Relaxed structures from a DFT study of an O vacancy near the interface of monoclinic HfO2(001) on amorphous SiO2

They can include metastable forms and reference structures, such as a clean host or a free molecule. Learned potentials proposed many of the starting structures, and made any amorphous part.

A periodic cell (Hf50O177Si39, charge +1, net moment 1 μB), relaxed in r2SCAN:
266
Lattice="11.4649 0 0 0.1224 11.5557 0 0 0 26.6217" pbc="T T T"
O 0.607 4.053 0.048
O 2.934 8.602 0.027
O 10.547 1.803 0.111
O 7.991 8.825 0.112
O 3.488 11.296 0.103
O 1.27 6.69 0.17
O 6.199 4.16 0.299
O 2.831 2.296 0.487
O 9.693 5.255 0.489
O 0.641 9.274 0.51
O 7.483 0.204 0.649
O 5.498 7.037 0.674
Hf 5.701 11.383 0.766
Hf 3.599 6.749 0.89
Hf 10.04 8.994 0.99
Hf 0.831 2.198 1.231
Hf 7.812 4.452 1.248
Hf 9.161 0.755 1.414
Hf 4.779 3.176 1.412
Hf 2.453 10.057 1.536
Hf 0.185 5.551 1.586
O 3.665 4.896 1.743
Hf 6.864 7.947 1.678
O 1.245 0.285 1.772
O 8.348 2.648 1.809
O 5.918 9.69 1.909
O 10.677 7.319 1.985
O 5.514 1.418 2.382
O 7.784 6.133 2.444
O 10.173 10.654 2.398
O 0.951 3.743 2.542
O 3.328 8.311 2.526
O 10.857 1.713 2.743
O 8.658 8.634 2.72
O 6.337 3.984 2.824
O 1.699 6.24 2.823
O 3.919 10.939 2.756
O 3.577 2.832 3.222
O 10.357 5.082 3.207
O 8.184 0.53 3.295
O 1.298 9.712 3.262
O 5.908 7.535 3.47
Hf 7.184 2.262 3.708
Hf 2.651 4.598 3.708
Hf 9.534 6.94 3.712
Hf 4.874 9.318 3.75
Hf 0.376 11.53 3.661
Hf 4.003 1.029 4.041
Hf 1.804 7.907 4.124
Hf 8.698 10.27 4.11
Hf 10.893 3.327 4.16
Hf 6.347 5.656 4.181
O 1.972 0.762 4.41
O 8.89 3.017 4.508
O 4.353 5.357 4.482
O 6.683 9.994 4.466
O 11.258 7.538 4.556
O 5.895 1.294 5.042
O 10.581 10.534 5.045
O 1.342 3.62 5.1
O 8.252 5.911 5.105
O 3.675 8.229 5.144
O 11.184 1.452 5.343
O 4.4 10.707 5.341
O 6.633 3.76 5.391
O 2.094 6.062 5.413
O 8.981 8.369 5.371
O 3.623 2.031 5.905
O 1.39 8.956 5.91
O 8.306 11.278 5.93
O 10.526 4.372 5.953
O 5.983 6.578 6.045
Hf 1.618 1.724 6.299
Hf 10.878 8.609 6.347
Hf 6.302 10.947 6.307
Hf 8.508 4.043 6.356
Hf 3.952 6.343 6.385
Hf 9.928 0.405 6.719
Hf 5.341 2.738 6.73
Hf 3.126 9.642 6.743
Hf 0.797 5.053 6.794
Hf 7.722 7.339 6.791
O 2.163 11.436 7.049
O 8.995 2.227 7.138
O 4.388 4.522 7.146
O 6.733 9.112 7.103
O 11.335 6.845 7.232
O 10.902 10.264 7.646
O 6.229 1.036 7.664
O 1.672 3.34 7.717
O 8.592 5.644 7.763
O 4.021 7.948 7.76
O 4.797 10.513 7.936
O 0.12 1.279 7.96
O 7.037 3.615 8
O 2.462 5.91 8.042
O 9.367 8.187 8.033
O 8.843 0.075 8.522
O 2.018 9.29 8.501
O 4.294 2.424 8.552
O 11.171 4.699 8.625
O 6.682 7.03 8.682
Hf 7.927 1.864 8.915
Hf 5.679 8.802 8.95
Hf 1.105 11.104 8.893
Hf 3.332 4.203 8.985
Hf 10.242 6.509 9.073
Hf 4.71 0.589 9.299
Hf 0.171 2.886 9.385
Hf 7.111 5.202 9.437
Hf 9.385 9.823 9.366
Hf 2.498 7.552 9.459
O 2.716 0.246 9.69
O 7.395 9.543 9.728
O 9.648 2.429 9.884
O 5.1 4.893 9.859
O 0.531 7.109 9.921
O 11.264 10.127 10.214
O 6.596 0.844 10.262
O 2.034 3.174 10.321
O 8.975 5.375 10.393
O 4.433 7.733 10.392
O 7.342 3.292 10.544
O 5.14 10.233 10.52
O 0.472 0.992 10.56
O 2.829 5.603 10.637
O 9.684 7.928 10.725
O 4.324 1.606 11.098
O 2.112 8.858 11.101
O 8.967 10.968 11.14
O 11.257 3.865 11.271
O 6.718 6.122 11.507
Hf 2.318 1.22 11.556
Hf 9.217 3.63 11.602
Hf 4.709 5.93 11.624
Hf 7.056 10.48 11.61
Hf 0.105 8.279 11.706
Hf 10.624 0.001 11.841
Hf 6.133 2.208 11.803
Hf 3.848 9.485 11.906
Hf 1.555 4.599 12.043
Hf 8.393 7.044 12.377
O 7.516 8.777 12.372
O 3.014 11.152 12.386
O 5.006 3.867 12.474
O 1.447 6.9 12.563
O 10.999 9.858 12.722
O 9.631 1.669 12.821
O 7.202 0.684 12.896
O 2.544 2.908 12.886
O 3.996 7.74 13.013
O 7.603 3.091 13.066
O 9.341 4.97 13.082
O 5.447 10.531 13.097
O 0.683 0.681 13.168
O 10.458 7.112 13.183
O 3.279 5.418 13.258
Si 4.011 3.14 13.562
Si 2.701 6.907 13.582
O 4.765 1.623 13.661
Si 8.238 1.723 13.669
O 0.467 4.812 13.664
Si 10.578 5.62 13.926
Si 5.014 0.057 14.263
O 7.961 6.946 14.347
O 1.58 9.839 14.276
Si 0.813 11.306 14.481
O 3.993 3.679 15.045
O 2.268 7.405 15.067
O 3.92 11.033 15.12
O 10.769 11.052 15.08
O 8.172 1.699 15.297
O 6.128 0.234 15.412
O 10.363 5.448 15.523
Si 1.571 8.798 15.531
O 8.929 9.128 15.481
O 1.509 0.417 15.736
Si 8.127 7.723 15.729
O 11.484 8.65 15.938
Si 10.306 9.78 15.986
Si 6.868 1.379 16.259
Si 2.873 11.104 16.331
O 6.686 8.059 16.385
O 5.957 2.716 16.507
Si 4.58 3.584 16.53
O 2.403 9.581 16.697
O 4.777 5.114 17.02
Si 10.127 5.898 17.045
O 8.873 6.91 16.951
O 3.4 2.919 17.401
O 10.123 10.281 17.501
O 3.352 0.282 17.632
O 11.442 6.654 17.615
O 7.192 0.76 17.719
O 4.488 7.713 17.654
Si 5.978 8.375 17.777
Si 4.049 6.182 17.998
O 9.895 4.684 18.142
O 2.461 5.995 18.054
O 6.115 9.952 18.071
Si 2.972 1.692 18.341
O 1.396 1.71 18.669
Si 1.065 6.396 18.764
Si 6.955 11.14 18.796
O 6.611 7.642 19.117
Si 9.976 10.565 19.068
O 10.639 0.372 19.424
O 8.383 10.657 19.415
O 4.646 5.865 19.485
Si 10.56 4.381 19.615
O 1.303 7.728 19.631
O 3.868 1.842 19.666
O 0.485 5.218 19.716
Si 0.274 1.479 19.817
O 10.897 2.846 19.947
O 10.688 9.378 19.923
O 5.857 0.089 19.993
Si 5.96 6.554 20.088
O 1.752 10.161 20.436
O 6.99 5.426 20.541
Si 0.68 8.934 20.483
Si 4.701 0.962 20.719
O 9.532 4.837 20.79
O 1.067 1.033 21.185
O 3.582 0.074 21.526
O 5.374 7.237 21.514
Si 8.162 5.011 21.583
Si 2.106 11.286 21.565
O 5.487 2.038 21.652
O 0.542 8.474 22.038
O 7.594 3.678 22.322
Si 6.866 2.215 22.519
O 8.305 6.26 22.637
Si 4.964 6.373 22.753
O 3.58 5.718 23.013
O 1.657 10.633 23.006
Si 0.725 9.328 23.399
O 6.037 5.99 23.819
Si 7.52 6.69 23.986
O 10.743 9.758 23.95
O 6.325 2.082 24.054
O 10.185 0.672 24.325
O 1.837 4.467 24.346
O 7.167 8.224 24.258
O 11.242 2.965 24.422
Si 3.34 4.971 24.524
O 8.282 10.47 24.532
O 3.625 1.347 24.594
O 4.405 3.769 24.641
O 1.36 8.4 24.566
O 10.857 5.504 24.747
Si 9.83 10.755 24.815
Si 4.962 2.268 24.884
Si 0.419 4.304 25.064
Si 11.141 1.583 25.211
O 8.25 6.014 25.24
Si 7.303 9.46 25.345
O 1.187 1.054 25.646
O 3.585 6.053 25.632
Si 9.79 6.186 25.759
O 5.946 10.191 25.754
Si 2.819 1.067 25.979
O 10.212 7.701 25.996
Si 1.416 8.189 26.169
O 5.255 1.805 26.424
O 10.022 10.74 26.427

A periodic cell (Hf50O177Si39, charge +1, net moment 1 μB), relaxed in r2SCAN:
266
Lattice="11.4649 0 0 0.1224 11.5557 0 0 0 26.6217" pbc="T T T"
O 0.771 4.026 0.018
O 10.582 1.836 0.117
O 1.419 6.637 0.111
O 8.08 8.844 0.124
O 3.546 11.258 0.105
O 6.264 4.133 0.281
O 9.771 5.199 0.407
O 2.915 2.265 0.528
O 0.73 9.225 0.506
O 5.585 7.059 0.562
O 7.521 0.179 0.684
Hf 3.706 6.649 0.727
Hf 5.743 11.331 0.833
Hf 10.106 8.961 0.975
Hf 0.876 2.167 1.242
Hf 7.895 4.423 1.217
Hf 9.213 0.725 1.418
Hf 4.836 3.182 1.431
Hf 2.513 9.994 1.532
Hf 0.247 5.517 1.552
Hf 6.932 7.906 1.651
O 1.309 0.254 1.773
O 8.398 2.623 1.812
O 3.755 4.917 1.798
O 5.993 9.647 1.923
O 10.741 7.28 1.961
O 5.553 1.41 2.37
O 7.839 6.101 2.399
O 10.221 10.62 2.401
O 0.992 3.717 2.533
O 3.366 8.274 2.503
O 10.905 1.68 2.74
O 8.718 8.592 2.712
O 3.996 10.91 2.729
O 6.386 3.961 2.811
O 1.698 6.198 2.838
O 3.622 2.819 3.225
O 10.384 5.04 3.155
O 1.348 9.685 3.25
O 8.229 0.503 3.298
O 5.943 7.486 3.424
Hf 7.229 2.239 3.706
Hf 2.688 4.588 3.718
Hf 9.585 6.902 3.694
Hf 4.914 9.273 3.742
Hf 0.42 11.498 3.659
Hf 4.036 1.009 4.038
Hf 1.843 7.875 4.109
Hf 8.736 10.236 4.108
Hf 10.929 3.307 4.153
Hf 6.378 5.629 4.171
O 2.011 0.735 4.409
O 8.928 2.993 4.508
O 4.391 5.322 4.505
O 11.291 7.515 4.548
O 6.718 9.951 4.468
O 5.925 1.272 5.029
O 10.615 10.513 5.041
O 1.371 3.602 5.096
O 8.28 5.892 5.076
O 3.709 8.203 5.133
O 11.219 1.433 5.34
O 4.429 10.681 5.328
O 6.667 3.737 5.387
O 2.129 6.043 5.415
O 9.016 8.348 5.367
O 3.652 2.012 5.901
O 10.553 4.371 5.93
O 1.42 8.938 5.894
O 8.333 11.259 5.92
O 6.014 6.571 6.028
Hf 1.644 1.709 6.302
Hf 10.908 8.596 6.343
Hf 6.326 10.932 6.301
Hf 8.537 4.03 6.352
Hf 3.983 6.328 6.39
Hf 9.949 0.393 6.716
Hf 5.363 2.729 6.731
Hf 3.146 9.629 6.736
Hf 0.818 5.043 6.794
Hf 7.745 7.334 6.781
O 9.022 2.22 7.141
O 6.754 9.104 7.106
O 2.183 11.424 7.05
O 4.416 4.513 7.158
O 11.356 6.833 7.23
O 10.919 10.254 7.64
O 6.244 1.026 7.656
O 1.689 3.328 7.715
O 8.604 5.64 7.741
O 4.036 7.94 7.754
O 4.811 10.505 7.93
O 0.137 1.267 7.963
O 7.057 3.604 7.998
O 2.477 5.899 8.043
O 9.383 8.178 8.034
O 8.851 0.064 8.511
O 2.027 9.279 8.492
O 4.307 2.417 8.552
O 11.18 4.686 8.615
O 6.692 7.023 8.672
Hf 7.937 1.853 8.916
Hf 5.686 8.794 8.95
Hf 1.113 11.091 8.898
Hf 3.339 4.196 8.992
Hf 10.246 6.499 9.072
Hf 4.709 0.581 9.297
Hf 0.173 2.877 9.39
Hf 7.115 5.197 9.428
Hf 9.382 9.816 9.368
Hf 2.493 7.547 9.464
O 2.717 0.243 9.696
O 7.394 9.541 9.733
O 9.652 2.411 9.897
O 5.104 4.893 9.863
O 0.526 7.107 9.923
O 11.257 10.126 10.214
O 6.589 0.848 10.258
O 2.032 3.173 10.326
O 8.98 5.349 10.358
O 4.429 7.731 10.392
O 7.341 3.288 10.542
O 5.135 10.232 10.516
O 0.475 0.99 10.565
O 2.826 5.6 10.636
O 9.676 7.92 10.732
O 4.318 1.599 11.103
O 2.101 8.863 11.095
O 8.955 10.985 11.13
O 11.25 3.864 11.274
O 6.72 6.133 11.507
Hf 2.314 1.23 11.569
Hf 9.208 3.637 11.605
Hf 4.705 5.934 11.621
Hf 7.043 10.502 11.608
Hf 11.546 8.291 11.709
Hf 10.606 0.021 11.841
Hf 6.121 2.222 11.801
Hf 3.835 9.495 11.906
Hf 1.537 4.612 12.053
Hf 8.36 7.07 12.423
O 7.501 8.808 12.382
O 2.985 11.152 12.392
O 4.99 3.878 12.457
O 1.422 6.9 12.546
O 10.967 9.874 12.716
O 9.608 1.682 12.839
O 7.183 0.705 12.899
O 2.533 2.927 12.905
O 3.967 7.761 13.021
O 7.586 3.112 13.066
O 9.314 5.005 13.065
O 5.426 10.56 13.087
O 0.655 0.687 13.178
O 3.26 5.436 13.245
O 10.428 7.142 13.222
Si 4.006 3.174 13.573
Si 2.672 6.92 13.576
O 4.733 1.646 13.68
Si 8.211 1.744 13.684
O 0.435 4.834 13.672
Si 10.543 5.637 13.941
Si 4.983 0.071 14.265
O 1.528 9.829 14.275
O 7.868 6.984 14.371
Si 0.772 11.303 14.485
O 4.058 3.788 15.026
O 2.207 7.396 15.056
O 3.892 11.019 15.108
O 10.731 11.062 15.098
O 8.117 1.732 15.311
O 6.091 0.249 15.418
O 10.278 5.442 15.526
Si 1.519 8.79 15.533
O 8.888 9.148 15.468
O 1.483 0.405 15.732
Si 8.043 7.776 15.752
O 11.437 8.667 15.966
Si 10.255 9.795 16.006
Si 6.814 1.399 16.276
Si 2.843 11.08 16.318
O 6.632 8.184 16.428
O 5.886 2.717 16.551
Si 4.516 3.6 16.55
O 2.374 9.561 16.686
O 8.791 6.935 16.95
Si 10.032 5.908 17.048
O 4.685 5.08 17.173
O 3.262 2.868 17.256
O 10.035 10.282 17.522
O 3.3 0.255 17.628
O 11.363 6.643 17.6
O 4.408 7.716 17.638
O 7.14 0.768 17.728
Si 5.875 8.427 17.82
O 2.36 5.987 18.114
Si 3.953 6.211 18.088
O 9.769 4.715 18.159
O 5.959 10.015 18.167
Si 2.857 1.683 18.257
O 1.288 1.663 18.602
Si 0.953 6.419 18.787
Si 6.855 11.197 18.839
O 6.508 7.692 19.134
Si 9.871 10.587 19.086
O 10.518 0.407 19.426
O 8.279 10.675 19.442
O 3.744 1.914 19.575
Si 10.418 4.399 19.636
O 4.493 6.012 19.604
O 1.204 7.784 19.595
Si 0.184 1.493 19.779
O 0.294 5.313 19.783
O 10.856 2.881 19.901
O 5.816 0.286 20.037
O 10.604 9.427 19.963
Si 5.833 6.682 20.193
O 1.688 10.204 20.419
O 6.879 5.496 20.48
Si 0.611 8.978 20.478
Si 4.574 1.105 20.676
O 9.336 4.683 20.823
O 0.982 1.069 21.154
O 3.501 0.185 21.502
Si 2.035 11.337 21.539
O 5.191 2.325 21.59
Si 7.987 5.102 21.564
O 5.418 7.434 21.575
O 0.518 8.503 22.032
O 7.252 3.881 22.438
O 8.28 6.343 22.566
Si 6.005 2.963 22.788
O 3.724 5.794 22.957
Si 4.838 7.008 23.029
O 1.624 10.676 22.99
Si 0.728 9.346 23.391
O 6.022 6.198 23.843
O 6.305 1.786 23.878
O 4.775 3.582 24.017
Si 7.536 6.751 23.955
O 10.751 9.753 23.979
O 10.262 0.688 24.332
O 2.064 4.269 24.271
Si 3.558 4.866 24.271
O 7.355 8.312 24.258
O 11.36 2.962 24.41
O 1.4 8.417 24.542
O 3.603 1.353 24.632
O 8.319 10.591 24.603
O 11.075 5.501 24.731
Si 9.882 10.79 24.839
Si 5.047 2.041 24.863
Si 0.625 4.273 25.024
O 8.381 6.005 25.117
Si 11.194 1.608 25.226
Si 7.38 9.507 25.365
O 1.222 1.047 25.708
O 3.836 5.559 25.662
Si 9.907 6.145 25.677
O 5.998 10.19 25.788
Si 2.839 1.036 26.042
O 10.319 7.656 25.992
Si 1.489 8.159 26.135
O 5.347 1.793 26.404
O 10.11 10.749 26.45
O 3.03 8.536 26.59

A periodic cell (Hf50O177Si39), relaxed in r2SCAN:
266
Lattice="11.4649 0 0 0.1224 11.5557 0 0 0 26.6217" pbc="T T T"
O 10.498 1.821 0.108
O 0.536 4.064 0.059
O 2.888 8.638 0.058
O 7.956 8.829 0.11
O 3.446 11.293 0.08
O 1.205 6.717 0.188
O 6.202 4.143 0.303
O 2.784 2.256 0.526
O 9.662 5.299 0.516
O 0.602 9.295 0.516
O 7.46 0.21 0.656
O 5.498 7.01 0.687
Hf 5.676 11.386 0.724
Hf 3.589 6.78 0.852
Hf 10.006 9.011 0.978
Hf 0.788 2.216 1.226
Hf 7.797 4.476 1.252
Hf 9.132 0.77 1.409
Hf 4.738 3.201 1.367
Hf 2.413 10.077 1.539
Hf 0.148 5.574 1.581
O 3.617 4.917 1.71
Hf 6.841 7.966 1.672
O 1.19 0.291 1.769
O 8.325 2.668 1.817
O 5.872 9.697 1.897
O 10.642 7.344 1.997
O 5.484 1.448 2.371
O 10.141 10.675 2.401
O 0.921 3.758 2.541
O 7.761 6.154 2.463
O 3.297 8.33 2.538
O 10.824 1.732 2.743
O 8.624 8.656 2.723
O 6.304 4.013 2.821
O 1.656 6.254 2.839
O 3.884 10.961 2.751
O 3.558 2.86 3.212
O 10.325 5.099 3.217
O 8.154 0.548 3.297
O 1.266 9.726 3.275
O 5.883 7.554 3.476
Hf 7.147 2.283 3.689
Hf 2.625 4.615 3.691
Hf 9.504 6.958 3.709
Hf 4.841 9.332 3.737
Hf 0.346 11.545 3.654
Hf 3.982 1.053 4.016
Hf 1.78 7.918 4.12
Hf 8.672 10.288 4.101
Hf 10.865 3.344 4.152
Hf 6.323 5.675 4.171
O 1.947 0.787 4.394
O 8.861 3.031 4.506
O 4.326 5.377 4.474
O 6.657 10.009 4.457
O 11.232 7.547 4.563
O 5.87 1.302 5.034
O 10.554 10.542 5.046
O 1.317 3.632 5.094
O 8.227 5.918 5.114
O 3.652 8.236 5.148
O 11.158 1.46 5.337
O 4.372 10.715 5.335
O 6.605 3.769 5.387
O 2.071 6.071 5.42
O 8.955 8.376 5.375
O 3.6 2.042 5.894
O 1.367 8.959 5.917
O 8.281 11.285 5.931
O 10.503 4.376 5.958
O 5.961 6.584 6.049
Hf 1.598 1.731 6.281
Hf 8.484 4.047 6.347
Hf 10.857 8.608 6.343
Hf 6.278 10.95 6.292
Hf 3.931 6.347 6.378
Hf 9.907 0.408 6.707
Hf 5.32 2.74 6.716
Hf 3.108 9.644 6.735
Hf 0.778 5.056 6.786
Hf 7.704 7.337 6.788
O 2.137 11.437 7.032
O 8.974 2.228 7.133
O 4.37 4.526 7.142
O 6.715 9.114 7.101
O 11.317 6.847 7.237
O 10.882 10.267 7.642
O 6.211 1.039 7.656
O 1.654 3.344 7.707
O 8.576 5.645 7.769
O 4.004 7.948 7.762
O 0.1 1.282 7.948
O 4.78 10.512 7.925
O 7.019 3.618 7.998
O 2.446 5.909 8.046
O 9.351 8.184 8.038
O 8.827 0.073 8.519
O 4.276 2.422 8.539
O 2.006 9.29 8.503
O 11.153 4.699 8.624
O 6.664 7.024 8.686
Hf 7.913 1.864 8.905
Hf 5.663 8.798 8.94
Hf 1.084 11.102 8.873
Hf 3.32 4.202 8.978
Hf 10.227 6.505 9.075
Hf 4.701 0.588 9.281
Hf 0.155 2.885 9.37
Hf 7.099 5.197 9.436
Hf 9.376 9.823 9.356
Hf 2.487 7.549 9.455
O 2.704 0.242 9.662
O 7.388 9.524 9.728
O 9.633 2.427 9.879
O 5.092 4.886 9.866
O 0.522 7.098 9.924
O 11.254 10.115 10.204
O 6.588 0.83 10.251
O 2.016 3.167 10.299
O 8.961 5.363 10.398
O 4.423 7.725 10.393
O 0.455 0.98 10.538
O 7.328 3.285 10.538
O 5.13 10.223 10.507
O 2.822 5.592 10.641
O 9.679 7.905 10.741
O 4.314 1.608 11.071
O 2.102 8.839 11.107
O 8.961 10.954 11.132
O 11.246 3.861 11.266
Hf 2.306 1.199 11.522
O 6.711 6.113 11.539
Hf 9.208 3.627 11.598
Hf 4.702 5.914 11.635
Hf 7.053 10.457 11.599
Hf 0.1 8.252 11.713
Hf 6.128 2.187 11.792
Hf 10.741 11.537 11.828
Hf 3.846 9.461 11.898
Hf 1.545 4.586 12.037
Hf 8.395 7.034 12.416
O 7.524 8.765 12.385
O 3.022 11.139 12.356
O 4.997 3.841 12.484
O 1.446 6.877 12.57
O 10.991 9.84 12.713
O 9.632 1.65 12.807
O 2.526 2.878 12.837
O 7.202 0.662 12.883
O 3.993 7.718 13.013
O 0.694 0.663 13.131
O 7.6 3.069 13.053
O 9.339 4.945 13.105
O 5.457 10.494 13.08
O 10.468 7.082 13.199
O 3.276 5.396 13.273
Si 3.986 3.076 13.53
O 4.769 1.576 13.61
Si 2.699 6.886 13.593
Si 8.239 1.701 13.654
O 0.466 4.783 13.666
Si 10.58 5.588 13.953
Si 5.029 0.025 14.24
O 1.583 9.824 14.262
O 8.03 6.96 14.402
Si 0.831 11.3 14.452
O 3.858 3.508 15.034
O 2.266 7.403 15.071
O 3.929 10.988 15.076
O 10.788 11.067 15.054
O 8.18 1.676 15.279
O 6.127 0.225 15.398
Si 1.577 8.801 15.535
O 8.939 9.174 15.518
O 10.392 5.404 15.555
O 1.537 0.425 15.689
Si 8.215 7.73 15.792
O 11.49 8.671 15.949
Si 10.329 9.82 15.996
Si 6.867 1.378 16.239
Si 2.897 11.113 16.295
O 5.959 2.726 16.427
Si 4.573 3.586 16.463
O 6.791 7.978 16.499
O 4.759 5.168 16.725
O 2.413 9.6 16.688
O 9.056 6.977 16.989
Si 10.264 5.908 17.084
O 3.408 0.335 17.548
O 3.474 2.994 17.478
O 10.19 10.365 17.497
O 0.187 6.598 17.556
O 7.189 0.787 17.709
O 4.577 7.709 17.687
Si 4.22 6.138 17.911
Si 6.063 8.361 17.873
O 2.644 5.988 18.132
O 6.2 9.954 18.053
O 10.01 4.764 18.248
Si 3.013 1.708 18.323
O 1.434 1.7 18.631
Si 1.231 6.405 18.768
Si 7.002 11.153 18.794
Si 10.038 10.611 19.073
O 5.03 5.593 19.203
O 6.625 7.695 19.26
O 8.444 10.701 19.403
O 10.69 0.413 19.459
O 1.375 7.77 19.603
O 3.872 1.779 19.663
Si 10.726 4.439 19.7
O 0.675 5.231 19.73
Si 0.351 1.502 19.826
O 10.765 9.412 19.894
O 5.887 0.057 19.988
O 11.011 2.882 19.967
Si 6.17 6.358 20.048
O 7.455 5.418 20.259
O 1.832 10.187 20.444
Si 0.753 8.964 20.472
Si 4.759 0.958 20.715
O 9.849 4.915 20.979
O 1.163 1.058 21.179
O 5.593 2.081 21.507
O 5.495 6.576 21.51
O 3.661 0.096 21.583
Si 8.36 5.046 21.553
Si 2.184 11.304 21.584
O 0.576 8.511 22.023
O 7.759 3.64 22.159
Si 6.185 3.252 22.44
Si 5.199 5.394 22.599
O 8.253 6.236 22.674
O 3.654 5.373 23.028
O 1.69 10.658 23.014
Si 0.742 9.358 23.392
O 6.045 2.552 23.926
O 10.755 9.804 23.926
O 5.997 5.829 23.952
Si 7.383 6.625 24.008
O 10.124 0.692 24.327
O 7.097 8.186 24.26
O 11.22 2.976 24.42
O 1.729 4.625 24.385
O 8.267 10.422 24.512
O 3.558 1.413 24.602
Si 3.255 5.072 24.576
O 1.333 8.428 24.576
O 10.742 5.503 24.751
Si 9.802 10.757 24.799
Si 4.831 2.401 24.957
Si 0.338 4.339 25.071
Si 11.088 1.598 25.205
O 4.126 3.835 25.187
O 8.179 6.051 25.3
Si 7.267 9.419 25.312
O 3.472 6.27 25.579
O 1.129 1.053 25.651
O 5.935 10.194 25.744
Si 9.716 6.221 25.769
Si 2.757 1.066 25.977
O 10.182 7.728 25.998
Si 1.381 8.208 26.173
O 5.261 1.78 26.402
O 9.989 10.751 26.416
